Relaxed surfaces of Hf9Te16Bi6 (P-1)

Miller indices refer to the conventional cell with roughly a = 7.9 Å, b = 7.9 Å, c = 18.6 Å, alpha = 85.7°, beta = 98.8°, gamma = 120.0°. A slab's termination, or an adsorbate's site, needn't be the most stable one. Unless it was free, the lattice is the bulk crystal's, which may come from another functional.

A (001) slab (6 Bi, 9 Hf and 16 Te atoms), relaxed in r2SCAN+rVV10 with the first 13 atoms held:
31
Lattice="7.9029 0 0 3.9519 6.8436 0 0 0 30.1686" pbc="T T F"
Te 4.353 1.407 12.394
Te 8.25 1.402 12.396
Te 6.296 4.77 12.393
Te 10.249 4.807 12.531
Hf 2.348 2.438 14.133
Hf 4.402 5.993 14.13
Hf 8.194 5.996 14.127
Hf 6.301 2.525 14.267
Te 6.298 0.158 15.938
Te 4.25 3.71 15.941
Te 8.35 3.712 15.939
Te 2.348 0.244 15.959
Hf 6.301 2.526 17.531
Bi 7.632 0.282 7.501
Bi 3.672 2.468 7.499
Bi 7.544 4.805 7.498
Bi 10.233 4.799 9.015
Bi 6.283 2.519 9.142
Bi 2.332 0.237 9.155
Te 4.247 1.34 19.126
Te 8.354 1.34 19.126
Te 10.252 4.807 19.128
Te 6.301 4.897 19.126
Hf 6.3 2.526 20.792
Hf 2.349 2.605 20.951
Hf 4.256 5.908 20.952
Hf 8.346 5.908 20.952
Te 2.349 0.244 22.584
Te 6.3 0.286 22.663
Te 4.36 3.645 22.663
Te 8.24 3.645 22.662

A (1-11) slab (12 Bi, 18 Hf and 32 Te atoms), relaxed in r2SCAN+rVV10 with the first 18 atoms held:
62
Lattice="7.9029 0 0 2.3497 20.598 0 0 0 27.2843" pbc="T T F"
Bi 2.454 6.868 11.738
Bi 3.846 4.391 12.933
Te 7.905 0.302 13.595
Te 3.955 0.442 13.624
Te 4.398 13.495 13.602
Te 8.201 13.495 13.605
Bi 6.423 5.902 13.69
Hf 6.299 11.306 13.915
Hf 2.349 11.465 13.899
Hf 4.408 18.938 13.927
Hf 8.199 18.936 13.922
Te 4.298 9.289 14.048
Te 8.304 9.289 14.043
Te 2.352 16.868 13.999
Te 6.302 16.81 14.066
Bi 7.705 3.453 15.052
Hf 2.349 14.372 15.383
Bi 2.546 4.693 15.714
Te 3.992 2.89 6.726
Te 4.332 16.457 7.314
Te 8.296 16.451 7.304
Te 7.94 3.365 7.378
Te 6.335 19.926 7.85
Te 4.319 12.455 7.921
Te 8.305 12.455 7.923
Te 2.384 19.929 7.912
Hf 1.945 1.453 7.973
Hf 6.032 1.454 7.986
Hf 2.362 14.515 8.107
Hf 6.312 14.519 8.053
Hf 6.321 17.401 9.212
Bi 4.1 5.234 9.881
Te 2.05 1.868 10.688
Te 5.925 1.874 10.699
Bi 6.209 7.181 10.792
Hf 4.262 12.814 10.817
Hf 8.352 12.814 10.817
Te 2.357 15.008 10.759
Te 6.31 14.965 10.771
Hf 6.335 20.272 10.798
Hf 2.377 20.387 10.81
Te 2.355 10.737 11.069
Te 6.306 10.847 11.068
Te 4.295 18.248 11.085
Te 8.354 18.242 11.084
Bi 8.069 4.943 11.289
Hf 2.353 17.265 16.706
Hf 6.304 17.3 16.702
Bi 3.978 2.29 16.819
Hf 4.379 9.777 16.751
Hf 8.237 9.772 16.753
Te 2.352 11.889 16.843
Te 6.307 11.896 16.754
Te 4.331 19.356 16.819
Te 8.277 19.355 16.821
Te 4.323 15.312 17.37
Te 8.283 15.314 17.372
Bi 6.123 4.312 17.504
Te 6.308 7.991 17.614
Bi 7.961 1.997 17.884
Te 2.357 8.231 17.889
Bi 2.26 3.862 18.697

A (10-1) slab (12 Bi, 18 Hf and 32 Te atoms), relaxed in r2SCAN+rVV10 with the first 20 atoms held:
62
Lattice="7.9027 0 0 -2.5647 18.8169 0 0 0 28.3446" pbc="T T F"
Te -0.512 17.529 12.343
Te 3.286 17.527 12.343
Te 3.952 2.041 12.711
Te 0 2.078 12.791
Bi 5.245 10.725 12.866
Bi 0.019 9.22 13.165
Hf 2.053 4.066 13.373
Hf 5.85 4.067 13.372
Te 0.002 5.892 14.173
Te 3.95 6.029 14.171
Te 5.34 14.313 14.174
Te 1.386 14.45 14.172
Hf -0.665 16.276 14.971
Hf 3.44 16.275 14.973
Bi 1.369 11.122 15.18
Bi 4.045 9.617 15.479
Te 1.387 18.264 15.554
Te 5.338 18.301 15.634
Te 1.9 2.813 16.002
Te 6.004 2.815 16.001
Te 5.357 13.431 6.936
Te 1.405 12.907 7.378
Hf -0.511 14.596 8.44
Hf 3.318 14.6 8.433
Te 5.352 16.705 8.813
Te 1.4 16.678 8.868
Te 1.969 1.412 9.097
Te 5.915 1.406 9.106
Bi 5.414 10.298 9.703
Bi -0.263 8.329 10.144
Hf -0.013 3.128 10.254
Hf 3.935 3.155 10.269
Hf -0.002 0.028 10.74
Te 1.967 5.178 10.664
Te 5.905 5.167 10.674
Bi 1.543 10.559 10.924
Te -0.623 13.535 10.972
Te 3.437 13.547 10.97
Bi 3.726 8.541 11.413
Hf 1.394 15.516 11.55
Hf 5.352 15.666 11.591
Hf 3.938 4.676 16.754
Hf -0.007 4.826 16.795
Bi 5.564 11.801 16.932
Te 2.01 6.807 17.372
Te 5.853 6.795 17.375
Bi -0.156 9.783 17.42
Hf 3.954 1.497 17.604
Te -0.58 15.164 17.68
Te 3.385 15.175 17.671
Hf 1.4 17.214 18.091
Hf 5.355 17.187 18.075
Bi 1.651 12.013 18.201
Bi 3.876 10.044 18.642
Te 1.983 0.113 19.248
Te 5.94 0.119 19.238
Te 3.938 3.637 19.531
Te -0.012 3.664 19.477
Hf 1.898 5.746 19.905
Hf 5.972 5.742 19.912
Te -0.018 7.435 20.967
Te 3.933 6.911 21.409

A (011) slab (12 Bi, 18 Hf and 32 Te atoms), relaxed in r2SCAN+rVV10 with the first 25 atoms held:
62
Lattice="7.9022 0 0 -0.9625 19.6229 0 0 0 27.328" pbc="T T F"
Bi 6.823 13.446 11.693
Te 1.041 16.854 11.713
Te 4.934 16.854 11.722
Hf 6.941 18.843 12.067
Hf 2.988 19.002 12.102
Bi 4.167 12.005 12.297
Te 0 4.71 12.516
Te 1.902 1.363 12.617
Te 6.002 1.365 12.614
Te 3.948 4.759 12.591
Hf 1.892 6.811 12.888
Hf 6.003 6.807 12.893
Te 3.949 8.724 13.43
Te -0.004 8.865 13.417
Bi 2.791 14.254 13.898
Bi 0.198 12.661 14.385
Te 2.994 18.05 14.867
Te 6.942 18.191 14.853
Hf 2.06 0.481 15.395
Hf 5.851 0.485 15.391
Te 0.004 2.533 15.692
Te 2.05 5.929 15.666
Te 5.851 5.927 15.669
Te 3.952 2.582 15.767
Bi 6.725 14.91 15.986
Te 3.005 16.245 7.775
Te 6.957 16.072 7.888
Bi 6.587 12.573 8.688
Te 1.986 3.614 9.03
Te 5.936 3.609 9.038
Hf 0.971 17.666 9.075
Hf 5.031 17.662 9.082
Te 3.967 0.12 9.201
Te 0.011 0.151 9.323
Bi 4.238 10.835 9.394
Hf 3.966 5.472 9.942
Hf 0.009 5.501 9.951
Bi 2.614 13.286 9.993
Te 1.982 7.551 10.061
Te 5.945 7.56 10.067
Bi 0.519 11.142 10.564
Hf 3.951 2.458 10.855
Hf 0.024 7.874 16.166
Hf 3.978 8.011 16.171
Bi 4.311 13.109 16.271
Te 1.965 10.03 16.495
Te 6.012 10.053 16.487
Bi 2.473 15.3 17.012
Hf 0.007 4.829 17.437
Bi 0.497 13.118 17.62
Te 1.026 19.354 18.22
Te 4.966 19.352 18.221
Hf 0.005 1.822 18.347
Hf 3.962 1.784 18.334
Te 3.985 7.217 19
Te 0.022 7.201 19.054
Hf 2.079 9.323 19.148
Hf 5.892 9.335 19.144
Te 1.986 3.679 19.246
Te 5.93 3.682 19.249
Te 3.979 11.174 19.94
Te 0.03 10.622 20.551

A (1-10) slab (12 Bi, 18 Hf and 32 Te atoms), relaxed in r2SCAN+rVV10 with the first 28 atoms held:
62
Lattice="7.9029 0 0 -1.6022 18.5168 0 0 0 29.4911" pbc="T T F"
Hf 0 3.234 11.8
Te 0.347 13.277 11.768
Te 4.353 13.276 11.764
Bi -0.105 8.286 12.327
Bi 2.472 9.962 12.545
Te 2.051 1.413 12.746
Te 5.854 1.415 12.748
Te 2.348 16.648 13.401
Te 6.298 16.616 13.484
Hf 0.45 14.688 14.237
Hf 4.242 14.685 14.233
Te 3.954 4.642 14.298
Te 0.004 4.784 14.28
Bi 3.754 8.097 14.637
Bi 6.498 9.486 14.854
Te 2.344 12.8 15.212
Te 6.297 12.941 15.193
Hf 1.898 2.896 15.254
Hf 6.01 2.899 15.258
Te 3.954 0.968 16.007
Te 0.001 0.935 16.09
Te 0.298 16.17 16.745
Te 4.398 16.168 16.743
Bi -0.123 7.622 16.946
Bi 2.454 9.298 17.164
Te 2.002 4.306 17.723
Te 5.899 4.308 17.727
Hf 2.349 14.35 17.691
Te 0 4.943 6.952
Te 3.949 5.546 7.363
Hf 2.034 3.973 8.58
Hf 5.858 3.955 8.559
Te 0.003 1.894 9.157
Te 3.942 1.932 9.208
Te 0.387 16.886 9.801
Te 4.316 16.886 9.787
Te 5.97 5.228 10.991
Te 1.938 5.277 11.006
Bi 4.167 8.141 11.053
Bi 6.131 10.362 11.15
Hf 2.352 15.229 11.123
Hf 6.298 15.302 11.084
Hf 6.298 18.454 11.26
Hf 3.952 3.329 11.788
Hf 6.294 14.243 17.687
Hf 2.351 17.642 18.233
Hf 3.947 2.277 18.408
Hf 0.004 2.354 18.369
Te 0.402 12.31 18.469
Te 4.275 12.31 18.479
Bi 4.007 7.281 18.785
Bi 6.239 9.298 18.999
Te 1.963 0.696 19.702
Te 5.938 0.699 19.7
Bi 0.103 7.182 20.071
Bi 2.296 9.211 20.32
Te 6.291 15.635 20.287
Te 2.341 15.672 20.337
Hf 0.296 13.602 20.89
Hf 4.381 13.605 20.903
Te 6.288 11.982 22.08
Te 2.333 12.601 22.516

A (-121) slab (30 Bi, 45 Hf and 80 Te atoms), relaxed in r2SCAN+rVV10 with the first 37 atoms held:
155
Lattice="13.6875 0 0 4.1929 18.5222 0 0 0 36.1236" pbc="T T F"
Hf 3.378 3.652 15.678
Te 5.662 1.841 15.776
Te 12.506 1.86 15.928
Te 12.218 17.209 16.217
Te 5.374 17.229 16.369
Hf 7.659 15.418 16.466
Hf 14.501 15.441 16.619
Bi 6.668 8.795 16.782
Bi 11.168 8.932 16.838
Te 9.91 13.712 16.818
Te 16.753 13.704 16.751
Bi 2.143 8.781 16.884
Te 11.409 5.499 17.335
Te 4.594 5.632 17.319
Hf 6.843 3.78 17.576
Hf 13.783 3.918 17.558
Te 2.282 2.104 17.81
Te 9.212 2.122 17.809
Hf 6.843 0.547 18.029
Te 8.668 17.495 18.249
Te 15.598 17.513 18.247
Hf 4.096 15.698 18.499
Hf 11.037 15.837 18.481
Te 13.286 13.984 18.738
Te 6.471 14.118 18.722
Te 7.969 5.904 19.24
Bi 6.712 10.684 19.22
Bi 15.737 10.836 19.174
Te 14.814 5.912 19.306
Bi 11.211 10.822 19.276
Hf 3.378 4.176 19.439
Hf 10.221 4.199 19.591
Te 12.505 2.388 19.689
Te 5.662 2.408 19.841
Te 5.373 17.756 20.13
Te 12.218 17.776 20.282
Hf 14.502 15.965 20.379
Te 1.219 3.547 7.226
Te 5.725 0.964 7.766
Hf 3.478 2.517 8.317
Te 12.172 15.914 8.258
Te 16.658 13.184 8.513
Hf 14.424 14.564 9.201
Te 11.488 4.264 9.289
Te 4.691 4.594 9.588
Te 9.169 1.11 9.748
Hf 13.885 3.042 9.827
Hf 6.778 2.593 9.933
Hf 11.046 17.976 10.037
Te 2.254 0.998 10.177
Te 8.726 16.304 10.205
Te 6.404 13.135 10.617
Te 15.655 16.53 10.571
Hf 3.986 14.451 10.846
Hf 11.128 14.931 10.784
Te 13.21 12.922 11.002
Te 7.979 4.79 11.361
Hf 10.272 3.125 11.544
Te 1.218 4.923 11.549
Bi 2.432 10.128 11.714
Te 12.591 1.354 11.787
Hf 3.444 3.117 11.835
Bi 11.51 9.789 11.762
Te 5.68 1.222 12.061
Te 5.307 16.612 12.243
Hf 7.641 14.875 12.488
Te 12.208 16.832 12.468
Bi 7.263 10.26 12.567
Te 9.927 13.194 12.734
Hf 14.461 14.955 12.731
Te 16.616 13.062 12.97
Bi 13.907 8.514 13.057
Bi 4.669 8.661 13.147
Bi 9.461 8.25 13.252
Te 11.463 5.045 13.354
Te 4.63 5.045 13.478
Hf 13.744 3.263 13.72
Hf 6.954 3.364 13.676
Te 9.187 1.604 13.803
Te 2.392 1.541 13.94
Hf 0.004 0.002 14.101
Te 8.691 16.925 14.275
Te 15.497 17.021 14.369
Hf 10.916 15.198 14.586
Hf 4.141 15.287 14.599
Te 6.439 13.516 14.744
Te 13.254 13.559 14.849
Te 14.829 5.381 15.349
Te 7.991 5.366 15.39
Bi 8.748 10.489 15.358
Hf 10.245 3.631 15.481
Bi 13.571 10.259 15.515
Bi 4.377 10.387 15.593
Bi 9.014 9.182 20.588
Bi 13.522 9.262 20.558
Bi 4.328 9.391 20.634
Hf 7.652 16.003 20.562
Te 16.743 14.239 20.72
Te 9.887 14.264 20.666
Te 4.629 6.062 21.208
Te 11.424 6.122 21.322
Hf 6.957 4.414 21.45
Hf 13.718 4.316 21.459
Te 2.376 2.603 21.693
Te 9.186 2.683 21.783
Hf 13.675 1.081 21.956
Te 15.476 18.075 22.13
Te 8.677 18.055 22.234
Hf 10.922 16.29 22.385
Hf 4.135 16.371 22.355
Te 13.218 14.582 22.573
Bi 9.185 11.309 22.706
Te 6.436 14.599 22.712
Bi 13.915 11.286 22.82
Bi 4.482 11.428 22.908
Te 14.886 6.505 23.061
Hf 3.431 4.669 23.319
Te 8.002 6.391 23.303
Te 5.665 2.796 23.584
Hf 10.263 4.715 23.557
Te 12.589 2.99 23.833
Bi 6.967 9.717 24.011
Te 12.175 18.427 23.986
Bi 11.614 9.773 24.154
Hf 14.372 16.515 24.237
Te 5.251 18.273 24.295
Bi 2.518 9.675 24.468
Te 16.62 14.683 24.486
Hf 7.605 16.567 24.466
Te 9.847 14.882 24.676
Te 4.715 6.732 25.019
Hf 13.895 5.16 25.232
Hf 6.768 4.688 25.266
Te 2.23 3.108 25.509
Te 11.439 6.365 25.55
Te 9.147 3.287 25.843
Te 11.401 0.103 25.898
Bi 5.913 12.333 25.856
Hf 6.811 1.657 26.023
Hf 11.064 17.051 26.108
Hf 3.908 16.567 26.218
Te 4.477 0.017 26.31
Bi 10.581 11.753 26.295
Bi 14.857 11.857 26.278
Te 13.097 15.019 26.458
Hf 3.486 5.109 26.814
Te 6.381 15.444 26.848
Bi 7.924 10.293 26.882
Bi 12.794 9.798 27.097
Bi 3.773 10.545 27.163
Te 14.962 6.546 27.494
Hf 14.337 17.083 27.719
Te 5.707 3.747 27.799
Te 7.919 0.134 28.297
Te 16.556 15.934 28.785
